Relaxed structures: Pm-3m SrMnO3(100) on C2/c K2PaF7(11-1)

2 cells of SrMnO3(100) on 1 of K2PaF7(11-1), with [010] along [1-10]; the film is strained by +3.0% and −2.5% in the plane and +0.1% along its normal. The learned potential PET-MAD placed the film on the substrate, for up to three pairs of terminations. DFT then relaxed up to 6 Å on each side of the interface, with the rest of the substrate held and the rest of the film rigid, and the same atoms of each slab alone.

The slab of C2/c K2PaF7(11-1) alone (56 F, 16 K and 8 Pa atoms), relaxed in r2SCAN+rVV10:
80
Lattice="7.5545 0 0 -0.4134 7.6316 0 0 0 34.56" pbc="T T F"
F 4.287 6.235 6.571
K 4.046 1.596 7.328
F 5.423 3.893 7.601
F 6.313 0.348 7.731
F -0.166 5.645 8.004
Pa 5.31 5.954 8.4
F 3.152 4.704 8.872
F 2.118 2.27 8.987
K 7.053 2.423 9.232
F 3.69 7.2 9.164
F 4.568 2.077 9.88
K 1.288 6.794 9.969
F 5.32 4.502 10.227
F 6.252 6.894 10.162
F 0.99 4.173 10.526
Pa 3.043 3.405 10.678
F 2.31 1.35 11.37
F 3.141 5.39 11.614
K 4.892 0.185 11.843
F 7.223 1.72 11.862
F 4.361 2.974 12.375
K 6.694 4.5 12.444
F 0.48 6.922 12.636
F 1.75 3.325 12.886
Pa 1.004 1.268 13.546
F 3.026 0.514 13.656
F 6.392 0.196 14.046
F 4.934 5.459 14.18
K 2.329 5.5 14.323
F 7.086 2.596 14.405
F -0.184 5.137 15.021
K 4.572 2.233 15.102
F 1.968 2.274 15.246
F 0.509 7.537 15.379
F 3.875 7.219 15.77
Pa 5.898 6.465 15.88
F 5.151 4.408 16.54
F 6.422 0.811 16.79
K 0.251 3.242 16.955
F 2.566 4.761 17.015
F -0.314 6.005 17.534
K 2.001 7.524 17.595
F 3.797 2.322 17.76
F 4.655 6.358 18.01
Pa 3.908 4.3 18.669
F 5.93 3.546 18.78
F 1.742 3.229 19.17
F 0.697 0.86 19.304
K 5.647 0.901 19.447
F 2.436 5.628 19.529
F 3.133 0.538 20.144
K -0.078 5.265 20.226
F 4.872 5.306 20.369
F 3.827 2.938 20.503
F 7.193 2.62 20.893
Pa 1.661 1.866 21.004
F 0.501 7.44 21.663
F 1.759 3.847 21.905
K 3.123 6.282 22.077
F 5.883 0.166 22.155
F 2.999 1.411 22.656
K 5.328 2.951 22.71
F 6.721 5.384 22.927
F 0.409 1.763 23.134
Pa 6.774 7.361 23.836
F 1.271 6.634 24.012
F 4.573 6.248 24.273
F 3.57 3.892 24.374
F 5.67 1.047 24.633
K 0.975 4.005 24.554
K 3.167 0.738 25.327
F 6.103 3.577 25.334
F 0.544 0.867 25.517
F 6.655 6.074 25.642
Pa 4.523 4.848 26.114
F 2.46 5.159 26.473
F 3.92 2.847 26.805
F 4.399 6.892 26.906
K 6.184 1.542 27.183
F 5.585 4.569 27.899

The strained slab of Pm-3m SrMnO3(100) alone (24 Mn, 72 O and 24 Sr atoms), relaxed in r2SCAN+rVV10:
120
Lattice="7.5545 0 0 -0.4134 7.6316 0 0 0 34.56" pbc="T T F"
O 1.008 0.55 7.009
O 4.782 0.554 7.009
O 2.789 2.438 6.997
O 6.57 2.435 6.994
O 0.798 4.37 7.009
O 4.579 4.366 7.009
O 2.586 6.25 6.994
O 6.359 6.254 6.997
Mn 0.998 2.325 7.104
Mn 4.777 2.324 7.103
Mn 0.793 6.139 7.103
Mn 4.569 6.141 7.104
Sr 2.944 0.478 8.796
Sr 6.725 0.471 8.8
Sr 2.741 4.286 8.8
Sr 6.514 4.293 8.796
O 0.903 2.445 8.895
O 4.684 2.446 8.894
O 0.7 6.262 8.894
O 4.473 6.261 8.894
O 1.041 0.503 10.775
O 4.809 0.503 10.775
Mn 0.955 2.372 10.786
O 2.824 2.407 10.774
Mn 4.734 2.372 10.786
O 6.602 2.398 10.778
O 0.825 4.319 10.775
O 4.612 4.319 10.775
Mn 0.75 6.188 10.786
O 2.618 6.214 10.778
Mn 4.526 6.188 10.786
O 6.395 6.223 10.774
Sr 2.935 0.486 12.652
Sr 6.713 0.486 12.652
O 0.943 2.394 12.652
O 4.721 2.394 12.652
Sr 2.729 4.302 12.652
Sr 6.506 4.302 12.652
O 0.737 6.21 12.652
O 4.514 6.21 12.652
O 1.047 0.486 14.548
O 4.824 0.486 14.548
Mn 0.943 2.394 14.548
O 2.832 2.394 14.548
Mn 4.721 2.394 14.548
O 6.609 2.394 14.548
O 0.84 4.302 14.548
O 4.617 4.302 14.548
Mn 0.737 6.21 14.548
O 2.625 6.21 14.548
Mn 4.514 6.21 14.548
O 6.402 6.21 14.548
Sr 2.935 0.486 16.444
Sr 6.713 0.486 16.444
O 0.943 2.394 16.444
O 4.721 2.394 16.444
Sr 2.729 4.302 16.444
Sr 6.506 4.302 16.444
O 0.737 6.21 16.444
O 4.514 6.21 16.444
O 1.047 0.486 18.34
O 4.824 0.486 18.34
Mn 0.943 2.394 18.34
O 2.832 2.394 18.34
Mn 4.721 2.394 18.34
O 6.609 2.394 18.34
O 0.84 4.302 18.34
O 4.617 4.302 18.34
Mn 0.737 6.21 18.34
O 2.625 6.21 18.34
Mn 4.514 6.21 18.34
O 6.402 6.21 18.34
Sr 2.935 0.486 20.236
Sr 6.713 0.486 20.236
O 0.943 2.394 20.236
O 4.721 2.394 20.236
Sr 2.729 4.302 20.236
Sr 6.506 4.302 20.236
O 0.737 6.21 20.236
O 4.514 6.21 20.236
O 1.047 0.486 22.131
O 4.824 0.486 22.131
Mn 0.943 2.394 22.131
O 2.832 2.394 22.131
Mn 4.721 2.394 22.131
O 6.609 2.394 22.131
O 0.84 4.302 22.131
O 4.617 4.302 22.131
Mn 0.737 6.21 22.131
O 2.625 6.21 22.131
Mn 4.514 6.21 22.131
O 6.402 6.21 22.131
Sr 2.934 0.486 24.013
Sr 6.71 0.487 24.014
O 0.943 2.395 24.032
O 4.721 2.394 24.032
Sr 2.726 4.303 24.014
Sr 6.505 4.302 24.013
O 0.737 6.21 24.032
O 4.513 6.211 24.032
O 1.046 0.485 25.922
O 4.826 0.485 25.923
O 2.832 2.391 25.92
O 6.609 2.394 25.92
O 0.842 4.301 25.923
O 4.616 4.301 25.922
O 2.625 6.21 25.92
O 6.403 6.207 25.92
Mn 0.943 2.394 25.957
Mn 4.72 2.394 25.957
Mn 0.736 6.21 25.957
Mn 4.513 6.21 25.957
Sr 2.936 0.486 27.692
Sr 6.714 0.487 27.692
Sr 2.73 4.303 27.692
Sr 6.507 4.302 27.692
O 0.944 2.391 27.827
O 4.721 2.393 27.827
O 0.737 6.209 27.827
O 4.514 6.207 27.827

The interface (56 F, 16 K, 24 Mn, 72 O, 8 Pa and 24 Sr atoms), relaxed in r2SCAN+rVV10:
200
Lattice="7.5545 0 0 -0.4134 7.6316 0 0 0 57.6" pbc="T T F"
F 4.287 6.235 6.775
K 4.046 1.596 7.533
F 5.423 3.893 7.806
F 6.313 0.348 7.935
F -0.166 5.645 8.209
Pa 5.31 5.954 8.604
F 3.152 4.704 9.076
F 2.118 2.27 9.191
K 7.053 2.423 9.436
F 3.69 7.2 9.368
F 4.568 2.077 10.085
K 1.288 6.794 10.174
F 5.32 4.502 10.431
F 6.252 6.894 10.366
F 0.99 4.173 10.73
Pa 3.043 3.405 10.882
F 2.31 1.35 11.574
F 3.141 5.39 11.818
K 4.892 0.185 12.047
F 7.223 1.72 12.067
F 4.361 2.974 12.579
K 6.694 4.5 12.648
F 0.48 6.922 12.841
F 1.75 3.325 13.091
Pa 1.004 1.268 13.75
F 3.026 0.514 13.86
F 6.392 0.196 14.251
F 4.934 5.459 14.384
K 2.329 5.5 14.528
F 7.086 2.596 14.609
F -0.184 5.137 15.225
K 4.572 2.233 15.307
F 1.968 2.274 15.45
F 0.509 7.537 15.584
F 3.875 7.219 15.974
Pa 5.898 6.465 16.084
F 5.151 4.408 16.744
F 6.422 0.811 16.994
K 0.251 3.242 17.159
F 2.566 4.761 17.22
F -0.314 6.005 17.739
K 2.001 7.524 17.799
F 3.797 2.322 17.964
F 4.655 6.358 18.214
Pa 3.908 4.3 18.874
F 5.93 3.546 18.984
F 1.742 3.229 19.375
F 0.697 0.86 19.508
K 5.647 0.901 19.652
F 2.436 5.628 19.733
F 3.133 0.538 20.349
K -0.078 5.265 20.43
F 4.872 5.306 20.574
F 3.827 2.938 20.707
F 7.193 2.62 21.098
Pa 1.661 1.866 21.208
F 0.501 7.44 21.868
F 1.794 3.829 22.184
K 3.169 6.275 22.306
F 5.832 0.125 22.438
F 2.962 1.352 22.905
K 5.23 2.875 22.908
F 6.581 5.359 23.08
F 0.336 1.743 23.363
Pa 6.87 7.296 24.009
F 1.328 6.498 24.192
K 0.87 3.921 24.86
F 4.191 5.883 24.945
F 5.655 0.698 24.973
F 3.342 3.432 25.238
F 5.91 3.401 25.302
K 3.187 0.681 25.596
F 0.639 0.759 25.706
F 6.668 5.888 25.701
Pa 4.651 4.559 26.629
K 6.322 1.184 27.416
F 2.77 5.283 27.365
F 3.988 2.677 27.579
F 6.402 3.845 27.734
F 5.129 6.414 27.685
O 1.002 0.839 29.812
O 4.901 0.835 29.847
O 0.876 4.642 29.907
O 4.604 4.625 29.868
Sr 2.673 6.494 29.932
Sr 2.856 2.725 29.962
Sr 6.423 6.492 30.003
Sr 6.625 2.82 30.086
Mn 1.06 0.823 31.692
O 2.954 0.819 31.684
Mn 4.847 0.819 31.7
Mn 0.874 4.649 31.736
Mn 4.619 4.639 31.738
O 4.525 6.546 31.734
O 0.766 6.555 31.739
O 6.733 0.817 31.777
O 0.966 2.729 31.767
O 4.731 2.732 31.767
O 2.749 4.641 31.775
O 6.518 4.653 31.772
O 1.082 0.818 33.668
O 4.826 0.822 33.671
Sr 2.849 2.722 33.676
Sr 6.629 2.726 33.69
O 0.855 4.646 33.685
O 4.634 4.646 33.676
Sr 2.638 6.561 33.674
Sr 6.421 6.555 33.679
Mn 1.064 0.826 35.543
O 2.953 0.826 35.543
Mn 4.842 0.826 35.543
O 6.73 0.826 35.543
O 0.961 2.733 35.543
O 4.738 2.733 35.543
Mn 0.858 4.641 35.543
O 2.746 4.641 35.543
Mn 4.635 4.641 35.543
O 6.524 4.641 35.543
O 0.754 6.549 35.543
O 4.532 6.549 35.543
O 1.064 0.826 37.439
O 4.842 0.826 37.439
Sr 2.85 2.733 37.439
Sr 6.627 2.733 37.439
O 0.858 4.641 37.439
O 4.635 4.641 37.439
Sr 2.643 6.549 37.439
Sr 6.42 6.549 37.439
Mn 1.064 0.826 39.335
O 2.953 0.826 39.335
Mn 4.842 0.826 39.335
O 6.73 0.826 39.335
O 0.961 2.733 39.335
O 4.738 2.733 39.335
Mn 0.858 4.641 39.335
O 2.746 4.641 39.335
Mn 4.635 4.641 39.335
O 6.524 4.641 39.335
O 0.754 6.549 39.335
O 4.532 6.549 39.335
O 1.064 0.826 41.231
O 4.842 0.826 41.231
Sr 2.85 2.733 41.231
Sr 6.627 2.733 41.231
O 0.858 4.641 41.231
O 4.635 4.641 41.231
Sr 2.643 6.549 41.231
Sr 6.42 6.549 41.231
Mn 1.064 0.826 43.127
O 2.953 0.826 43.127
Mn 4.842 0.826 43.127
O 6.73 0.826 43.127
O 0.961 2.733 43.127
O 4.738 2.733 43.127
Mn 0.858 4.641 43.127
O 2.746 4.641 43.127
Mn 4.635 4.641 43.127
O 6.524 4.641 43.127
O 0.754 6.549 43.127
O 4.532 6.549 43.127
O 1.064 0.826 45.022
O 4.842 0.826 45.022
Sr 2.85 2.733 45.022
Sr 6.627 2.733 45.022
O 0.858 4.641 45.022
O 4.635 4.641 45.022
Sr 2.643 6.549 45.022
Sr 6.42 6.549 45.022
Mn 1.064 0.827 46.916
O 2.96 0.787 46.924
Mn 4.841 0.826 46.916
O 6.725 0.862 46.924
O 0.999 2.727 46.923
O 4.704 2.739 46.924
Mn 0.857 4.642 46.916
Mn 4.635 4.643 46.916
O 6.53 4.603 46.924
O 2.741 4.678 46.924
O 4.569 6.543 46.923
O 0.72 6.555 46.924
O 1.064 0.826 48.817
O 4.842 0.824 48.81
O 0.858 4.64 48.81
O 4.635 4.641 48.817
Sr 2.852 2.734 48.89
Sr 6.625 2.734 48.876
Sr 2.64 6.55 48.876
Sr 6.422 6.55 48.89
Mn 1.065 0.835 50.677
Mn 4.84 0.827 50.674
Mn 0.856 4.642 50.674
Mn 4.635 4.651 50.677
O 6.858 0.663 50.801
O 2.83 0.977 50.795
O 4.9 2.606 50.764
O 0.805 2.857 50.758
O 2.874 4.478 50.801
O 6.4 4.793 50.795
O 0.916 6.422 50.764
O 4.376 6.673 50.758

The strained slab of Pm-3m SrMnO3(100) alone (24 Mn, 72 O and 24 Sr atoms), relaxed in r2SCAN+rVV10:
120
Lattice="7.5545 0 0 -0.4134 7.6316 0 0 0 34.56" pbc="T T F"
O 1.062 0.823 6.801
O 4.838 0.824 6.801
O 0.854 4.64 6.801
O 4.633 4.639 6.801
Sr 2.847 2.731 6.978
Sr 6.624 2.732 6.978
Sr 2.64 6.548 6.978
Sr 6.417 6.547 6.978
Mn 1.061 0.824 8.675
O 2.95 0.822 8.697
Mn 4.839 0.824 8.675
O 6.727 0.825 8.696
O 0.96 2.731 8.696
O 4.734 2.732 8.697
Mn 0.855 4.639 8.675
O 2.743 4.64 8.696
Mn 4.632 4.639 8.675
O 6.521 4.638 8.697
O 0.75 6.547 8.697
O 4.53 6.547 8.696
O 1.061 0.823 10.614
O 4.839 0.823 10.615
Sr 2.847 2.731 10.648
Sr 6.624 2.731 10.648
O 0.855 4.639 10.614
O 4.632 4.639 10.614
Sr 2.64 6.547 10.648
Sr 6.417 6.547 10.648
Mn 1.062 0.823 12.499
O 2.951 0.823 12.499
Mn 4.839 0.823 12.499
O 6.728 0.823 12.499
O 0.959 2.73 12.499
O 4.736 2.73 12.499
Mn 0.855 4.638 12.499
O 2.744 4.638 12.499
Mn 4.632 4.638 12.499
O 6.521 4.638 12.499
O 0.752 6.546 12.499
O 4.529 6.546 12.499
O 1.062 0.823 14.395
O 4.839 0.823 14.395
Sr 2.847 2.73 14.395
Sr 6.624 2.73 14.395
O 0.855 4.638 14.395
O 4.632 4.638 14.395
Sr 2.64 6.546 14.395
Sr 6.418 6.546 14.395
Mn 1.062 0.823 16.291
O 2.951 0.823 16.291
Mn 4.839 0.823 16.291
O 6.728 0.823 16.291
O 0.959 2.73 16.291
O 4.736 2.73 16.291
Mn 0.855 4.638 16.291
O 2.744 4.638 16.291
Mn 4.632 4.638 16.291
O 6.521 4.638 16.291
O 0.752 6.546 16.291
O 4.529 6.546 16.291
O 1.062 0.823 18.187
O 4.839 0.823 18.187
Sr 2.847 2.73 18.187
Sr 6.624 2.73 18.187
O 0.855 4.638 18.187
O 4.632 4.638 18.187
Sr 2.64 6.546 18.187
Sr 6.418 6.546 18.187
Mn 1.062 0.823 20.082
O 2.951 0.823 20.082
Mn 4.839 0.823 20.082
O 6.728 0.823 20.082
O 0.959 2.73 20.082
O 4.736 2.73 20.082
Mn 0.855 4.638 20.082
O 2.744 4.638 20.082
Mn 4.632 4.638 20.082
O 6.521 4.638 20.082
O 0.752 6.546 20.082
O 4.529 6.546 20.082
O 1.062 0.823 21.978
O 4.839 0.823 21.978
Sr 2.847 2.73 21.978
Sr 6.624 2.73 21.978
O 0.855 4.638 21.978
O 4.632 4.638 21.978
Sr 2.64 6.546 21.978
Sr 6.418 6.546 21.978
Mn 1.061 0.824 23.872
O 2.957 0.784 23.88
Mn 4.838 0.823 23.872
O 6.722 0.859 23.88
O 0.996 2.724 23.879
O 4.701 2.736 23.88
Mn 0.854 4.638 23.872
Mn 4.632 4.639 23.872
O 6.527 4.6 23.88
O 2.738 4.675 23.88
O 4.567 6.54 23.879
O 0.717 6.552 23.88
O 1.062 0.823 25.773
O 4.84 0.821 25.766
Sr 2.849 2.731 25.846
Sr 6.622 2.731 25.831
O 0.856 4.637 25.766
O 4.632 4.638 25.773
Sr 2.638 6.547 25.831
Sr 6.42 6.547 25.846
Mn 1.062 0.832 27.633
Mn 4.838 0.823 27.63
Mn 0.854 4.639 27.63
Mn 4.633 4.648 27.633
O 4.898 2.603 27.72
O 0.803 2.854 27.714
O 0.914 6.419 27.72
O 4.373 6.67 27.714
O 6.856 0.659 27.757
O 2.827 0.974 27.751
O 2.872 4.475 27.757
O 6.398 4.79 27.751
